Relaxed crystal structures

BaSrTi2O6 (Cm), relaxed in r2SCAN:
{"group": "Cm", "cell": {"a": 5.614, "b": 5.602, "c": 7.932, "beta": 89.8}, "sites": [["Ba", "2a", 0, 0, 0], ["Sr", "2a", 0.0052, 0, 0.5015], ["Ti", "2a", 0.5091, 0, 0.2603], ["Ti", "2a", 0.5107, 0, 0.7494], ["O", "2a", 0.4912, 0, 0.99], ["O", "2a", 0.4853, 0, 0.4937], ["O", "4b", 0.2366, 0.2518, 0.2525], ["O", "4b", 0.2372, 0.2522, 0.7356]]}

BaCaTi2O6 (Pmc21), relaxed in r2SCAN:
{"group": "Pmc2_1", "cell": {"a": 7.784, "b": 5.584, "c": 5.629}, "sites": [["Ba", "2a", 0, 0.2488, 0], ["Ca", "2b", 0.5, 0.2375, 0.0386], ["Ti", "4c", 0.2586, 0.2497, 0.5142], ["O", "2a", 0, 0.2671, 0.4887], ["O", "2b", 0.5, 0.2076, 0.4696], ["O", "4c", 0.2498, 0.0005, 0.7313], ["O", "4c", 0.278, 0.4984, 0.7327]]}

BaSrTi2O6 (P63/mmc), relaxed in r2SCAN:
{"group": "P6_3/mmc", "cell": {"a": 5.665, "c": 9.446}, "sites": [["Sr", "2a", 0, 0, 0], ["Ba", "2c", "1/3", "2/3", 0.25], ["Ti", "4f", "1/3", "2/3", 0.6117], ["O", "6g", 0.5, 0, 0], ["O", "6h", 0.8182, 0.6364, 0.25]]}

BaCaTi2O6 (R3), relaxed in r2SCAN:
{"group": "R3", "cell": {"a": 5.555, "c": 27.343}, "sites": [["Ba", "3a", 0, 0, 0.999], ["Ba", "3a", 0, 0, 0.7498], ["Ca", "3a", 0, 0, 0.5067], ["Ca", "3a", 0, 0, 0.2549], ["Ti", "3a", 0, 0, 0.1297], ["Ti", "3a", 0, 0, 0.3786], ["Ti", "3a", 0, 0, 0.6248], ["Ti", "3a", 0, 0, 0.8759], ["O", "9b", 0.5142, 0.516, 0.9938], ["O", "9b", 0.4863, 0.4832, 0.7473], ["O", "9b", 0.5601, 0.5554, 0.4979], ["O", "9b", 0.4428, 0.4451, 0.2438]]}

BaSrZr2O6 (Pmc21), relaxed in r2SCAN:
{"group": "Pmc2_1", "cell": {"a": 8.302, "b": 5.892, "c": 5.888}, "sites": [["Ba", "2a", 0, 0.255, 0.992], ["Sr", "2b", 0.5, 0.2486, 0.0177], ["Zr", "4c", 0.2548, 0.2506, 0.5006], ["O", "2a", 0, 0.2054, 0.5002], ["O", "2b", 0.5, 0.317, 0.4859], ["O", "4c", 0.2876, 0.9826, 0.2662], ["O", "4c", 0.2289, 0.5175, 0.7307]]}

BaSrTi2O6 (Cm), relaxed in HSE06:
{"group": "Cm", "cell": {"a": 5.602, "b": 5.584, "c": 7.915, "beta": 89.73}, "sites": [["Ba", "2a", 0, 0, 0], ["Sr", "2a", 0.0058, 0, 0.5018], ["Ti", "2a", 0.5099, 0, 0.2608], ["Ti", "2a", 0.5115, 0, 0.7499], ["O", "2a", 0.4903, 0, 0.9885], ["O", "2a", 0.4842, 0, 0.4926], ["O", "4b", 0.2348, 0.2523, 0.2515], ["O", "4b", 0.2356, 0.2527, 0.7353]]}
